Relaxed crystal structures

Hg2Te2O7 (C2/c), relaxed in r2SCAN:
{"group": "C2/c", "cell": {"a": 13.02, "b": 7.441, "c": 13.473, "beta": 112.72}, "sites": [["Hg", "4c", 0.25, 0.25, 0], ["Hg", "4d", 0.25, 0.25, 0.5], ["Hg", "4e", 0, 0.2008, 0.25], ["Hg", "4e", 0, 0.7244, 0.25], ["Te", "4a", 0, 0, 0], ["Te", "4b", 0, 0.5, 0], ["Te", "8f", 0.2269, 0.4939, 0.2554], ["O", "8f", 0.0386, 0.2512, 0.5455], ["O", "8f", 0.0567, 0.4411, 0.1521], ["O", "8f", 0.0682, 0.0191, 0.3978], ["O", "8f", 0.1435, 0.0699, 0.1051], ["O", "8f", 0.1473, 0.4761, 0.0019], ["O", "8f", 0.1682, 0.2953, 0.7978], ["O", "8f", 0.1907, 0.3042, 0.3299]]}

Ca2As2O7 (P21/c), relaxed in r2SCAN:
{"group": "P2_1/c", "cell": {"a": 6.759, "b": 9.56, "c": 9.469, "beta": 103.72}, "sites": [["Ca", "4e", 0.1092, 0.1788, 0.4823], ["Ca", "4e", 0.3272, 0.0073, 0.2199], ["As", "4e", 0.197, -0.0177, 0.8309], ["As", "4e", 0.3485, 0.717, 0.0072], ["O", "4e", 0.0162, 0.1105, 0.2303], ["O", "4e", 0.1867, 0.6004, 0.9101], ["O", "4e", 0.1915, 0.0833, 0.9733], ["O", "4e", 0.2955, 0.0606, 0.7046], ["O", "4e", 0.2247, 0.7069, 0.6188], ["O", "4e", 0.3946, 0.6436, 0.3937], ["O", "4e", 0.4199, 0.1568, 0.4195]]}

Mg2As2O7 (C2/c), relaxed in r2SCAN:
{"group": "C2/c", "cell": {"a": 6.576, "b": 8.528, "c": 10.233, "beta": 114.97}, "sites": [["Mg", "8f", 0.2545, 0.0612, 0.5], ["As", "8f", 0.2806, 0.7532, 0.299], ["O", "4e", 0, 0.7866, 0.25], ["O", "8f", 0.3666, 0.5899, 0.3968], ["O", "8f", 0.388, 0.9164, 0.3938], ["O", "8f", 0.2878, 0.7465, 0.1371]]}

K2Mo2O7 (Cmce), relaxed in r2SCAN:
{"group": "Cmce", "cell": {"a": 7.32, "b": 13.17, "c": 15.649}, "sites": [["Mo", "8e", 0.25, 0.0827, 0.25], ["Mo", "8f", 0, 0.2342, 0.0928], ["K", "8d", 0.2612, 0, 0], ["K", "8f", 0, 0.3237, 0.3313], ["O", "8f", 0, 0.1147, 0.2794], ["O", "16g", 0.2026, 0.0008, 0.1673], ["O", "16g", 0.1954, 0.2159, 0.16], ["O", "8f", 0, 0.3567, 0.051], ["O", "8f", 0, 0.1465, 0.0083]]}
